Relaxed point defects in Sc2Te3 (R-3c)

Each is one defect in a periodic cell, named by the atoms that it adds and removes. Nearby atoms may have rearranged, and its site needn't be the most stable one. Unless it was free, the lattice is the bulk crystal's, which may come from another functional.

One interstitial Sc atom (Sc41Te60, charge +2, atomic moments summing to 0.7 μB), relaxed in r2SCAN+rVV10:
101
Lattice="-3.6156 -2.0875 13.2786 14.4623 0 0 -3.6156 14.6122 6.6393" pbc="T T T"
Te 4.772 0.078 1.646
Te 12.026 0.081 1.681
Te 1.28 2.087 1.652
Te 8.531 2.086 1.656
Sc 0.018 -0.006 3.211
Sc 7.218 -0.015 3.183
Sc 3.606 6.246 3.193
Sc 3.613 2.086 3.442
Sc 10.848 6.262 3.357
Sc 10.818 2.057 3.485
Te 2.339 0.013 4.992
Te 9.552 -0.023 4.971
Te -1.171 2.024 4.973
Te 6.065 2.006 4.963
Te 2.44 4.245 4.97
Te 9.693 4.217 5.02
Te -1.255 6.293 5.023
Te 5.95 6.273 4.963
Te 2.461 8.277 4.977
Te 9.658 8.291 5.022
Te -1.172 10.501 4.959
Te 6.064 10.521 4.986
Sc 0.007 4.171 6.528
Sc 7.21 4.162 6.483
Sc 3.608 10.441 6.524
Sc 10.862 10.454 6.532
Sc 7.217 -0.02 6.745
Sc 0.007 -0.007 6.755
Sc 3.606 6.267 6.75
Sc 10.868 6.275 6.793
Sc -0.005 12.526 6.758
Sc 7.232 12.538 6.765
Te 4.787 -0.067 8.316
Te 12.011 -0.086 8.288
Te 8.419 2.143 8.255
Te 1.154 2.159 8.298
Te 4.869 4.144 8.251
Te -2.338 4.164 8.315
Te 1.172 6.193 8.308
Te 8.385 6.22 8.254
Te -2.449 8.43 8.315
Te 4.786 8.412 8.305
Te 1.276 10.425 8.289
Te 8.525 10.458 8.303
Te -2.443 12.462 8.31
Te 4.777 12.453 8.296
Sc 10.857 2.035 9.798
Sc 3.575 2.084 9.799
Sc 0.002 8.352 9.836
Sc 7.26 8.377 9.792
Sc 7.229 4.173 9.918
Sc 0.009 4.189 10.083
Sc 3.596 10.442 10.069
Sc -3.606 10.451 10.094
Te 2.451 0.067 11.603
Te 9.681 0.082 11.616
Te -1.283 2.096 11.603
Te 5.995 2.077 11.599
Te 2.468 4.091 11.618
Te 9.666 4.146 11.595
Te -1.163 6.328 11.63
Te 6.03 6.291 11.598
Te 2.336 8.349 11.627
Te 9.547 8.347 11.618
Te -1.161 10.359 11.631
Te 6.053 10.352 11.595
Te -4.781 12.595 11.622
Te 2.439 12.586 11.609
Sc 7.253 -0.058 13.174
Sc -0.006 -0.014 13.151
Sc -3.584 6.305 13.167
Sc 3.558 6.268 13.173
Sc 0.001 12.52 13.162
Sc 7.227 12.508 13.151
Sc 7.231 4.174 13.277
Sc 3.584 2.043 13.387
Sc -3.558 2.079 13.383
Sc 0.006 8.362 13.405
Sc 7.208 8.404 13.381
Te 1.164 2.018 14.927
Te -2.468 4.256 14.936
Te 4.783 8.265 14.944
Te 1.173 10.51 14.945
Te 8.395 10.497 14.941
Te -2.331 12.518 14.931
Te 4.899 12.512 14.926
Te 8.431 2.054 14.956
Te 4.795 4.201 14.96
Te 1.284 6.252 14.954
Te 8.465 6.271 14.955
Te -2.45 8.282 14.952
Sc -3.609 10.446 16.48
Sc 3.627 10.44 16.477
Sc -0.006 12.513 16.717
Sc 7.221 12.519 16.72
Sc -3.575 6.264 16.754
Sc 3.605 6.311 16.76
Te -1.286 10.442 18.269
Te 5.949 10.446 18.27
Te -4.789 12.449 18.253
Te 2.452 12.462 18.255
